Relaxed structures: In3Ti on amorphous ZrO2

The learned potential PET-MAD made the oxide and the electrode by melting and quenching. DFT then relaxed the atoms toward forces of 0.1 eV/Å.

A periodic stack of oxide and electrode (In38O84Ti13Zr42), relaxed in r2SCAN:
177
Lattice="10.5 0 0 0 10.5 0 0 0 26.9307" pbc="T T T"
Zr 6.572 8.189 0.179
Zr 4.004 10.241 0.43
Zr 7.889 1.535 0.459
Zr 3.643 3.134 0.657
O 0.216 5.015 0.774
O 7.076 10.19 0.947
O 7.275 3.502 1.023
O 5.852 6.395 1.194
Zr 9.763 6.629 1.176
O 1.783 2.41 1.254
O 9.67 2.457 1.382
O 4.849 8.671 1.384
O 2.194 10.023 1.355
O 8.047 7.979 1.722
O 4.619 1.35 1.752
O 2.323 7.281 1.797
O 4.047 4.566 2.036
O 10.324 10.305 1.983
Zr 4.158 6.957 2.406
O 8.626 5.427 2.553
Zr 8.393 9.707 2.605
O 7.76 1.367 2.654
Zr 0.786 1.675 2.793
Zr 8.2 3.444 2.913
Zr 1.513 8.727 2.999
O 10.264 7.502 3.077
Zr 5.739 1.037 3.511
O 3.532 8.517 3.68
O 6.123 3.137 3.808
O 6.66 9.745 3.77
O 2.506 2.728 3.915
O 10.058 2.931 3.86
Zr 4.066 4.227 4.032
O 1.4 0.147 4.062
O 2.676 5.724 4.163
O 5.223 6.002 4.271
Zr 8.896 6.419 4.301
O 9.214 9.656 4.585
O 4.179 0.59 4.779
O 8.175 4.379 4.876
O 1.434 8.334 5.204
O 7.553 7.472 5.338
O 6.827 1.197 5.479
O 10.346 5.771 5.468
Zr 3.561 9.206 5.573
Zr 2.787 1.892 5.723
O 4.45 3.171 5.807
Zr 10.251 3.621 5.807
Zr 1.868 6.247 5.842
Zr 7.443 9.752 5.754
Zr 0.348 10.169 5.948
O 0.659 1.749 5.994
Zr 6.729 3.187 5.995
Zr 5.695 6.827 6.096
O 5.519 8.924 6.16
O 1.727 4.221 6.326
O 3.645 7.172 6.38
O 2.421 0.001 6.624
O 8.699 2.94 6.915
O 6.233 4.997 6.971
O 9.01 10.464 6.954
In 0.482 8.153 8.628
Ti 9.079 2.716 8.772
In 7.345 7.809 8.819
Ti 8.744 10.366 8.807
In 1.388 3.972 8.908
Ti 6.379 5.17 8.862
In 6.439 1.749 8.973
In 9.345 5.58 9.262
In 0.846 0.86 9.905
In 4.233 3.306 9.874
In 3.618 6.142 9.896
In 6.518 9.904 10.773
In 3.742 0.772 10.986
In 7.34 3.654 11.127
In 9.563 8.777 11.11
Ti 0.978 6.302 11.161
In 2.302 8.825 11.239
Ti 8.797 1.239 11.258
In 10.436 3.493 11.501
In 5.906 7.084 11.461
Ti 8.803 5.982 12.164
In 2.92 4.066 12.337
Ti 3.142 6.855 12.999
Ti 4.793 9.366 13.033
In 6.874 1.063 13.337
In 10.329 0.273 13.488
In 6.144 4.897 13.546
Ti 0.226 7.723 13.549
In 7.758 8.416 13.596
Ti 0.577 5.094 13.692
Ti 8.832 3.088 13.832
In 4.024 1.636 13.992
In 2.436 9.557 14.731
In 1.197 2.551 14.872
In 8.767 6.017 15.077
In 4.978 7.197 15.108
Ti 3.864 4.452 15.281
In 6.078 9.829 15.617
In 1.83 6.682 15.726
In 6.358 2.878 15.887
In 8.797 1.084 16.145
In 9.937 8.854 16.118
In 9.551 3.898 16.851
In 3.27 1.451 16.989
In 6.855 5.52 17.313
In 1.912 4.058 17.497
In 3.993 6.291 17.828
In 7.553 8.36 17.99
In 3.999 9.219 17.983
In 6.443 0.825 18.125
Ti 4.755 3.547 18.325
O 1.962 6.362 20.014
O 0.881 3.311 20.182
O 5.016 3.507 20.232
O 3.682 9.287 20.41
O 9.427 6.213 20.493
O 8.239 2.099 20.599
O 7.524 8.54 20.642
Zr 0.549 5.183 20.805
O 9.894 0.014 20.924
Zr 7.711 10.461 20.94
Zr 3.277 7.378 21.041
Zr 10.155 2.152 21.216
O 5.914 0.895 21.275
Zr 6.702 3.205 21.445
O 3.016 1.843 21.452
Zr 4.07 0.196 21.793
Zr 3.476 3.745 21.809
Zr 8.177 6.969 21.804
O 4.375 5.913 21.855
O 7.15 5.092 22.025
O 9.743 3.896 22.14
O 1.806 8.079 22.313
O 1.859 4.964 22.409
Zr 0.347 9.664 22.521
O 9.532 8.194 22.753
O 5.195 3.587 22.91
O 4.368 8.83 23.029
O 10.339 1.298 23.108
O 6.562 7.565 23.093
O 7.713 10.321 23.076
O 2.245 10.368 23.176
O 7.555 2.484 23.306
Zr 5.627 5.914 23.656
O 4.768 0.838 23.757
O 8.832 6.123 23.772
O 2.917 3.179 23.865
Zr 8.805 4.127 23.959
Zr 6.136 9.38 24.1
Zr 2.717 8.272 24.219
O 3.624 6.407 24.356
Zr 8.875 0.835 24.531
Zr 1.989 5.089 24.525
Zr 2.592 1.317 24.565
O 10.377 9.646 24.587
Zr 5.682 2.506 24.674
O 6.859 4.47 24.741
O 1.113 7.02 24.701
O 0.156 4.364 24.877
Zr 9.493 7.662 24.912
O 7.756 8.76 25.329
O 6.912 1.17 25.533
O 8.992 2.715 25.625
O 5.91 6.715 25.58
O 1.046 1.436 25.8
O 2.518 9.662 25.758
O 5.195 9.355 25.87
O 3.928 1.516 26.128
O 5.113 3.75 26.278
O 2.355 4.071 26.298
O 9.267 0.344 26.507
O 8.4 6.322 26.558
Zr 0.337 3.304 26.737
Zr 6.638 5.129 26.771
O 10.402 8.157 26.846
Zr 0.627 10.05 26.799

A periodic stack of oxide and electrode (In38O84Ti13Zr42), relaxed in r2SCAN:
177
Lattice="10.5 0 0 0 10.5 0 0 0 27.2766" pbc="T T T"
O 3.443 3.403 0.033
Zr 1.91 5.636 0.101
O 4.16 10.439 0.077
Zr 7.331 2.67 0.329
O 8.587 4.4 0.26
Zr 6.008 6.303 0.348
O 0.05 1.065 0.415
O 6.284 8.415 0.564
O 7.856 0.706 0.716
Zr 1.531 2.505 0.713
O 3.951 6.478 0.658
O 5.421 1.892 0.901
O 6.083 4.424 1.138
O 1.759 7.477 1.122
O 7.801 6.583 1.446
O 8.881 9.094 1.554
O 2.143 4.352 1.844
O 2.805 1.402 1.865
Zr 4.366 3.639 1.916
O 3.783 8.94 2.03
Zr 9.321 0.738 2.141
Zr 4.621 0.373 2.167
O 10.482 5.769 2.208
O 8.22 2.75 2.307
Zr 8.601 4.933 2.303
Zr 0.087 7.944 2.344
O 0.43 2.28 2.612
Zr 7.217 8.225 2.637
O 5.614 6.941 2.721
Zr 3.51 7.129 2.806
O 0.452 10.009 2.772
O 6.341 10.144 3.054
O 4.856 2.258 3.278
O 4.207 4.947 3.458
Zr 1.711 0.923 3.666
Zr 1.06 4.274 3.708
O 9.035 7.546 3.707
O 1.599 7.687 3.729
O 7.133 4.733 3.866
O 8.674 0.842 4.123
O 9.616 4.18 4.088
O 3.521 0.114 4.202
O 2.348 2.799 4.353
Zr 8.068 2.828 4.529
O 6.775 8.18 4.669
Zr 5.763 6.056 4.753
O 3.931 7.178 4.811
Zr 6.703 10.35 5.13
Zr 4.344 2.953 5.167
O 6.362 1.924 5.299
O 1.687 5.274 5.27
O 1.146 0.369 5.546
Zr 1.882 7.192 5.657
Zr 8.602 7.645 5.728
O 5.125 4.596 6.041
O 9.114 2.417 6.207
O 8.39 9.676 6.189
O 7.307 6.247 6.306
O 10.485 7.486 6.261
Zr 3.379 10.405 6.279
O 5.276 9.928 6.354
Zr 9.875 0.672 6.46
O 3.704 1.829 6.617
O 2.536 8.651 6.954
In 6.56 4.765 7.902
In 1.041 1.756 8.85
In 1.342 8.995 8.836
In 9.138 10.344 9.34
In 6.577 0.998 10.242
In 1.964 4.252 10.208
In 3.771 0.215 10.289
In 9.493 4.62 11.018
In 9.73 7.728 11.101
In 2.21 8.116 11.412
In 0.815 0.686 11.53
In 3.995 5.777 11.638
In 6.27 3.694 11.905
In 7.081 6.449 11.87
In 5.472 8.822 12.226
In 8.394 10.197 12.261
In 3.519 2.647 12.381
In 8.859 2.458 12.898
Ti 5.821 1.04 13.115
In 1.356 4.802 13.091
Ti 3.072 10.355 13.194
Ti 0.323 9.159 13.559
In 9.454 6.361 13.792
In 2.635 7.467 14.268
In 1.288 1.845 14.457
In 5.556 6.462 14.549
Ti 7.829 8.579 14.538
In 6.663 3.489 15.049
Ti 4.715 9.311 15.077
Ti 9.792 3.897 15.272
Ti 4.136 1.514 15.379
In 9.622 0.326 15.605
In 6.783 0.53 15.804
In 2.403 4.4 15.903
Ti 2.177 9.952 16.007
Ti 7.887 5.884 16.105
In 10.479 7.879 16.157
In 6.303 8.056 17.248
In 3.284 7.556 17.344
In 5.209 5.15 17.517
In 8.84 2.486 17.568
Ti 4.687 10.319 17.616
In 2.537 2.013 17.804
In 10.279 5.165 17.762
In 5.766 2.344 18.077
In 10.446 10.38 18.376
In 8.688 7.676 18.55
Ti 7.504 0.027 18.571
Ti 2.516 4.982 18.709
Ti 0.963 7.593 19.024
In 2.646 9.912 19.329
O 7.35 0.114 20.422
O 2.775 4.884 20.527
O 5.144 6.563 20.538
O 6.74 3.653 20.847
O 0.78 7.428 20.886
Zr 5.164 8.416 21.147
Zr 4.835 4.732 21.206
Zr 6.307 1.642 21.345
O 4.435 2.565 21.32
O 10.285 3.523 21.351
Zr 0.697 5.379 21.393
O 10.406 0.001 21.491
O 7.27 8.204 21.595
Zr 8.567 9.782 21.919
O 9.236 5.825 21.958
Zr 1.411 9.072 22.044
Zr 8.303 4.084 22.095
O 3.282 8.148 22.055
O 5.004 10.458 22.187
O 8.466 1.947 22.287
Zr 0.294 1.848 22.54
O 2.001 0.403 22.812
O 2.076 2.89 22.75
O 6.637 5.352 22.759
Zr 3.687 1.579 22.974
O 1.614 5.675 23.138
O 4.169 5.166 23.151
O 5.422 7.783 23.196
O 9.396 8.388 23.201
O 6.029 2.323 23.306
O 7.314 10.444 23.284
Zr 7.573 7.106 23.367
Zr 3.405 7.054 23.835
O 1.538 8.134 23.896
O 9.959 0.891 24.18
O 0.082 3.545 24.159
O 7.947 3.823 24.188
Zr 5.609 9.604 24.261
Zr 7.809 1.7 24.41
Zr 2.033 4.115 24.41
Zr 5.73 4.251 24.392
O 3.857 3.075 24.611
O 4.21 0.506 24.667
O 8.95 6.232 24.687
Zr 10.379 7.723 25.004
O 7.129 8.337 25.068
O 4.14 8.28 25.366
O 2.762 5.789 25.509
O 6.672 0.331 25.689
Zr 9.464 4.448 25.685
O 6.038 5.701 25.715
Zr 0.499 0.366 25.895
O 6.135 2.859 25.89
O 9.536 9.268 26.016
O 8.773 2.362 26.092
O 2.104 1.542 26.155
Zr 4.329 1.765 26.32
O 1.578 9.212 26.294
O 0.213 6.32 26.414
O 0.917 3.95 26.569
Zr 7.676 9.465 26.821
Zr 3.278 8.68 27.181

A periodic stack of oxide and electrode (In38O84Ti13Zr42), relaxed in r2SCAN:
177
Lattice="10.5 0 0 0 10.5 0 0 0 27.2134" pbc="T T T"
O 4.418 2.47 0.031
Zr 8.773 8.882 0.249
Zr 6.903 5.609 0.31
Zr 3.526 7.314 0.373
O 4.749 8.98 0.528
O 2.491 0.375 0.565
Zr 9.793 3.962 0.593
O 8.429 2.246 0.724
O 1.073 2.642 0.883
O 1.786 8.148 1.015
Zr 6.32 2.272 1.078
O 0.751 5.151 1.145
O 7.297 7.636 1.088
O 10.39 10.393 1.135
O 5.051 6.218 1.151
O 9.777 7.761 1.628
O 5.196 0.743 1.733
O 6.22 4.191 1.808
O 8.441 5.236 1.831
O 7.844 10.054 1.786
O 3.172 3.932 1.935
Zr 5.931 9.374 2.216
Zr 1.769 9.82 2.174
Zr 0.93 6.65 2.394
Zr 9.228 1.097 2.496
O 3.09 6.784 2.628
O 9.768 3.141 2.758
Zr 4.493 5.14 2.827
Zr 1.563 3.057 3.044
Zr 8.247 7.157 3.004
O 7.308 1.967 3.054
O 3.59 9.604 3.177
O 0.89 0.944 3.294
Zr 7.748 3.965 3.428
O 6.202 7.832 3.516
O 10.041 6.457 3.825
O 1.206 8.487 3.792
O 1.529 4.866 3.89
O 3.195 2.339 4.122
O 5.614 3.927 4.105
O 6.085 10.394 4.166
O 7.613 5.712 4.403
O 9.12 0.761 4.507
Zr 3.207 7.651 4.623
O 8.536 8.418 4.588
Zr 4.032 0.565 4.686
O 4.13 5.815 4.791
Zr 7.216 1.301 5.241
Zr 0.56 0.812 5.415
O 0.66 2.844 5.372
O 7.908 3.302 5.414
Zr 10.345 7.795 5.429
Zr 6.568 8.61 5.534
O 4.506 8.778 5.627
O 2.396 0.147 5.657
Zr 4.577 3.812 5.798
O 1.706 6.876 5.774
O 5.237 1.834 5.853
Zr 1 4.797 5.864
O 9.792 5.874 6.403
O 10.474 9.568 6.363
Zr 7.79 5.265 6.47
O 7.264 10.255 6.534
O 7.082 7.092 6.682
O 2.789 4.318 6.762
O 5.894 4.521 7.155
Ti 2.883 4.768 8.624
In 0.165 9.709 8.621
In 8.324 3.032 8.897
In 7.723 10.247 8.87
Ti 5.735 4.641 9.101
In 4.125 7.222 9.075
In 1.058 6.822 9.45
In 0.587 3.585 9.635
In 4.635 9.965 9.717
In 8.084 6.595 9.801
In 3.931 2.635 9.958
Ti 1.864 0.727 10.395
Ti 6.463 1.644 10.63
Ti 9.923 8.565 11.178
In 9.389 1.275 11.288
Ti 2.77 5.487 11.56
In 5.54 6.515 11.585
In 2.56 8.489 11.625
In 7.686 4.061 11.717
In 6.749 9.447 11.762
In 10.37 5.494 11.978
Ti 1.884 2.857 12.122
Ti 4.135 0.81 12.406
In 4.798 3.606 12.664
Ti 0.97 0.028 12.859
In 8.055 7.049 13.179
Ti 6.856 1.613 13.296
Ti 8.882 9.954 13.61
Ti 0.368 7.902 13.79
In 9.868 2.293 14.139
In 3.96 6.664 14.155
In 1.708 4.837 14.366
In 2.991 9.453 14.577
In 5.982 9.573 14.772
In 2.287 1.899 14.892
In 7.269 3.918 15.028
In 5.089 1.839 15.625
Ti 0.358 10.251 15.687
In 9.685 5.363 15.77
In 6.543 6.518 15.985
In 8.049 0.983 16.123
In 8.833 8.291 16.051
In 4.18 4.535 16.369
In 1.52 7.623 16.57
In 4.31 8.092 17.043
In 0.15 2.37 17.139
In 2.86 0.426 17.549
In 1.545 4.815 17.64
In 6.724 9.49 18.001
In 0.043 9.902 18.363
In 9.723 6.869 18.644
O 4.27 9.269 20.403
O 1.929 7.547 20.523
O 10.492 9.934 20.52
O 3.036 2.478 20.594
O 0.542 4.465 20.645
O 7.748 5.196 20.632
Zr 3.383 0.54 20.872
O 4.032 5.585 20.931
Zr 2.489 4.257 21.03
O 5.871 7.454 21.053
O 7.702 0.169 21.42
O 8.579 2.607 21.537
Zr 3.684 7.546 21.459
Zr 6.128 9.398 21.533
Zr 9.343 4.601 21.611
Zr 0.424 8.085 21.649
Zr 6.188 5.6 21.744
O 5.201 0.831 21.78
Zr 9.69 0.717 21.888
O 2.307 10.184 22.279
Zr 6.84 1.99 22.401
O 5.725 3.714 22.36
O 9.887 6.553 22.523
O 0.552 1.936 22.726
O 2.262 4.369 23.027
O 4.558 8.785 22.976
O 10.064 9.456 22.994
O 2.132 7.55 23.149
O 7.066 8.683 23.306
O 7.396 5.591 23.508
O 4.748 6.207 23.507
O 9.541 4.092 23.621
O 8.36 0.937 23.792
Zr 0.838 3.278 24.121
Zr 2.748 9.374 24.086
O 6.607 2.562 24.332
Zr 8.61 9.425 24.419
Zr 5.862 4.483 24.591
Zr 2.858 5.892 24.564
Zr 9.432 5.973 24.606
Zr 5.631 8.108 24.748
O 0.852 5.355 24.95
O 4.431 10.068 25.125
O 3.958 4.227 25.155
O 1.422 10.202 25.303
O 3.525 7.725 25.447
O 9.489 7.881 25.488
O 1.983 2.404 25.636
Zr 7.987 1.915 25.691
O 6.055 6.316 25.8
O 9.975 2.686 25.913
O 7.136 8.913 25.872
O 9.181 0.099 26.126
O 6.767 3.767 26.482
O 8.852 5.302 26.466
Zr 0.694 0.963 26.634
O 6.464 0.994 26.65
O 2.788 5.66 26.73
Zr 4.396 0.404 26.937
Zr 2.844 3.631 27.058
